Relaxed crystal structures

RbCrCl3 (C2/c), relaxed in r2SCAN+U:
{"group": "C2/c", "cell": {"a": 12.271, "b": 7.048, "c": 12.609, "beta": 94.21}, "sites": [["Rb", "8f", 0.166, 0.4796, 0.3698], ["Cr", "4a", 0, 0, 0], ["Cr", "4e", 0, 0.9622, 0.25], ["Cl", "8f", 0.0774, 0.2066, 0.1417], ["Cl", "8f", 0.0829, 0.273, 0.6453], ["Cl", "8f", 0.1652, 0.0146, 0.9115]]}

CsCrCl3 (C2/c), relaxed in r2SCAN+U:
{"group": "C2/c", "cell": {"a": 12.719, "b": 7.261, "c": 12.489, "beta": 88.74}, "sites": [["Cs", "8f", 0.1686, 0.4853, 0.3739], ["Cr", "4a", 0, 0, 0], ["Cr", "4e", 0, 0.9653, 0.25], ["Cl", "8f", 0.0731, 0.2052, 0.1333], ["Cl", "8f", 0.0803, 0.2646, 0.6375], ["Cl", "8f", 0.1607, 0.013, 0.8959]]}

Cs3Cr2Cl9 (R3m), relaxed in r2SCAN+U:
{"group": "R3m", "cell": {"a": 7.252, "c": 27.187}, "sites": [["Cs", "3a", 0, 0, 0], ["Cs", "3a", 0, 0, 0.2387], ["Cs", "3a", 0, 0, 0.7877], ["Cr", "3a", 0, 0, 0.3972], ["Cr", "3a", 0, 0, 0.5149], ["Cl", "9b", 0.1536, -0.1536, 0.3514], ["Cl", "9b", -0.1476, 0.1476, 0.4559], ["Cl", "9b", 0.1556, -0.1556, 0.5593]]}

Rb3Cr2Cl9 (R3m), relaxed in r2SCAN+U:
{"group": "R3m", "cell": {"a": 7.008, "c": 26.7}, "sites": [["Rb", "3a", 0, 0, 0], ["Rb", "3a", 0, 0, 0.2436], ["Rb", "3a", 0, 0, 0.7894], ["Cr", "3a", 0, 0, 0.3981], ["Cr", "3a", 0, 0, 0.5163], ["Cl", "9b", 0.1583, -0.1583, 0.3515], ["Cl", "9b", -0.1535, 0.1535, 0.4571], ["Cl", "9b", 0.1608, -0.1608, 0.5614]]}

Li2CrCl4 (Cmmm), relaxed in r2SCAN+U:
{"group": "Cmmm", "cell": {"a": 7.104, "b": 11.129, "c": 3.528}, "sites": [["Cr", "2a", 0, 0, 0], ["Li", "4f", 0.25, 0.25, 0.5], ["Cl", "4h", 0.2343, 0, 0.5], ["Cl", "4i", 0, 0.2466, 0]]}

Cs2NiCrCl6 (C2/m), relaxed in r2SCAN+U:
{"group": "C2/m", "cell": {"a": 12.734, "b": 7.185, "c": 6.116, "beta": 87.95}, "sites": [["Cs", "4i", 0.673, 0, 0.2476], ["Cr", "2a", 0, 0, 0], ["Ni", "2c", 0, 0, 0.5], ["Cl", "4i", 0.1625, 0, 0.2814], ["Cl", "8j", -0.0699, 0.2317, 0.2516]]}

Cs3Cr2Br2Cl7 (Cm), relaxed in r2SCAN+U:
{"group": "Cm", "cell": {"a": 12.713, "b": 7.317, "c": 10.089, "beta": 114.57}, "sites": [["Cs", "2a", 0.544, 0, 0.632], ["Cs", "2a", 0.7864, 0, 0.3612], ["Cs", "2a", 0.3369, 0, 1.0026], ["Cr", "2a", 0.9435, 0, 0.8268], ["Cr", "2a", 0.0634, 0, 0.1874], ["Cl", "2a", 0.0473, 0, 0.687], ["Cl", "4b", 0.8207, 0.2284, 0.6945], ["Cl", "2a", 0.2604, 0, 0.3228], ["Cl", "4b", 0.0264, 0.2319, 0.3161], ["Cl", "2a", 0.8623, 0, 0.0076], ["Br", "4b", 0.0849, 0.2361, 0.0061]]}

Cs3Cr2Cl9 (R3m), relaxed in r2SCAN:
{"group": "R3m", "cell": {"a": 7.251, "c": 27.096}, "sites": [["Cs", "3a", 0, 0, 0], ["Cs", "3a", 0, 0, 0.2383], ["Cs", "3a", 0, 0, 0.7879], ["Cr", "3a", 0, 0, 0.3974], ["Cr", "3a", 0, 0, 0.5143], ["Cl", "9b", 0.1531, -0.1531, 0.3515], ["Cl", "9b", -0.148, 0.148, 0.4558], ["Cl", "9b", 0.155, -0.155, 0.5591]]}

Cs2FeCrCl6 (C2/m), relaxed in r2SCAN+U:
{"group": "C2/m", "cell": {"a": 12.714, "b": 7.235, "c": 6.203, "beta": 88.1}, "sites": [["Cs", "4i", 0.6698, 0, 0.246], ["Cr", "2a", 0, 0, 0], ["Fe", "2c", 0, 0, 0.5], ["Cl", "4i", 0.1632, 0, 0.2851], ["Cl", "8j", -0.0739, 0.2335, 0.2384]]}

Cs3Cr2Cl7F2 (Cm), relaxed in r2SCAN+U:
{"group": "Cm", "cell": {"a": 12.328, "b": 7.134, "c": 9.837, "beta": 115.82}, "sites": [["Cs", "2a", 0.544, 0, 0.632], ["Cs", "2a", 0.7927, 0, 0.349], ["Cs", "2a", 0.3298, 0, 0.9921], ["Cr", "2a", 0.9435, 0, 0.82], ["Cr", "2a", 0.0675, 0, 0.1773], ["F", "2a", 0.031, 0, 0.7096], ["Cl", "4b", 0.8172, 0.2348, 0.6775], ["F", "2a", 0.2319, 0, 0.2823], ["Cl", "4b", 0.0349, 0.2367, 0.3149], ["Cl", "2a", 0.852, 0, -0.0033], ["Cl", "4b", 0.0803, 0.2277, -0.0017]]}

Cs4Cr3Cl12 (Cm), relaxed in r2SCAN+U:
{"group": "Cm", "cell": {"a": 12.599, "b": 7.154, "c": 12.009, "beta": 89.65}, "sites": [["Cs", "2a", 0.667, 0, 0.965], ["Cs", "2a", 0.3256, 0, 0.23], ["Cs", "2a", 0.6674, 0, 0.4896], ["Cs", "2a", 0.0032, 0, 0.7488], ["Cr", "2a", 0.9908, 0, 0.1094], ["Cr", "2a", -0.0049, 0, 0.3776], ["Cr", "2a", 0.3333, 0, 0.6154], ["Cl", "2a", 0.1483, 0, 0.0097], ["Cl", "4b", 0.9219, 0.2346, 0.0017], ["Cl", "2a", 0.834, 0, 0.2278], ["Cl", "4b", 0.0643, 0.2242, 0.2454], ["Cl", "2a", 0.1801, 0, 0.4924], ["Cl", "4b", 0.9159, 0.2525, 0.4859], ["Cl", "2a", 0.4897, 0, 0.7157], ["Cl", "4b", 0.2587, 0.2346, 0.7188]]}

Cs4Cr3Br2Cl10 (Cm), relaxed in r2SCAN+U:
{"group": "Cm", "cell": {"a": 12.719, "b": 7.2, "c": 12.1, "beta": 89.48}, "sites": [["Cs", "2a", 0.667, 0, 0.963], ["Cs", "2a", 0.3258, 0, 0.2282], ["Cs", "2a", 0.6683, 0, 0.4985], ["Cs", "2a", 0.0025, 0, 0.7492], ["Cr", "2a", 0.9909, 0, 0.1064], ["Cr", "2a", 0.9941, 0, 0.3826], ["Cr", "2a", 0.3326, 0, 0.6177], ["Cl", "2a", 0.1464, 0, 0.0056], ["Cl", "4b", 0.9208, 0.2333, 0.001], ["Cl", "2a", 0.8391, 0, 0.2285], ["Br", "4b", 0.0713, 0.2383, 0.2465], ["Cl", "2a", 0.181, 0, 0.4968], ["Cl", "4b", 0.9146, 0.252, 0.4891], ["Cl", "2a", 0.4877, 0, 0.7169], ["Cl", "4b", 0.259, 0.2329, 0.7213]]}

Cs4Cr3Br2Cl10 (Cm), relaxed in r2SCAN:
{"group": "Cm", "cell": {"a": 12.684, "b": 7.193, "c": 12.074, "beta": 89.56}, "sites": [["Cs", "2a", 0.667, 0, 0.963], ["Cs", "2a", 0.3272, 0, 0.2307], ["Cs", "2a", 0.6683, 0, 0.4995], ["Cs", "2a", 0.0025, 0, 0.7499], ["Cr", "2a", 0.992, 0, 0.1081], ["Cr", "2a", 0.9956, 0, 0.3837], ["Cr", "2a", 0.3324, 0, 0.6188], ["Cl", "2a", 0.147, 0, 0.007], ["Cl", "4b", 0.9212, 0.2328, 0.0034], ["Cl", "2a", 0.8413, 0, 0.2321], ["Br", "4b", 0.073, 0.238, 0.2481], ["Cl", "2a", 0.1786, 0, 0.4978], ["Cl", "4b", 0.9146, 0.2509, 0.489], ["Cl", "2a", 0.4885, 0, 0.7175], ["Cl", "4b", 0.2591, 0.233, 0.7221]]}
